Relaxed crystal structures

Gd2WO6 (Ccce), relaxed in r2SCAN:
{"group": "Ccce", "origin": 2, "cell": {"a": 5.534, "b": 15.686, "c": 5.546}, "sites": [["Gd", "8f", 0, 0.5743, 0.25], ["W", "4a", 0, 0.25, 0.25], ["O", "8h", 0.25, 0, 0.0069], ["O", "16i", 0.1766, 0.1765, 0.4252]]}

Bi2WO6 (Aea2), no spin, relaxed in r2SCAN:
{"group": "Aea2", "cell": {"a": 5.496, "b": 16.564, "c": 5.518}, "sites": [["W", "4a", 0, 0, 0], ["Bi", "8b", -0.0246, 0.3268, 0.9629], ["O", "8b", 0.0776, 0.107, 0.0742], ["O", "8b", 0.2661, 0.2493, 0.2499], ["O", "8b", 0.2566, 0.9794, 0.2927]]}

GdYO3 (P3m1), relaxed in r2SCAN:
{"group": "P3m1", "cell": {"a": 3.691, "c": 5.877}, "sites": [["Gd", "1b", "1/3", "2/3", 0.2587], ["Y", "1c", "2/3", "1/3", 0.7614], ["O", "1a", 0, 0, 0.0104], ["O", "1c", "2/3", "1/3", 0.37], ["O", "1b", "1/3", "2/3", 0.6624]]}

GdBiO3 (P3m1), relaxed in r2SCAN:
{"group": "P3m1", "cell": {"a": 3.789, "c": 5.999}, "sites": [["Gd", "1b", "1/3", "2/3", 0.2726], ["Bi", "1c", "2/3", "1/3", 0.7755], ["O", "1a", 0, 0, 0.0754], ["O", "1c", "2/3", "1/3", 0.4066], ["O", "1b", "1/3", "2/3", 0.6759]]}
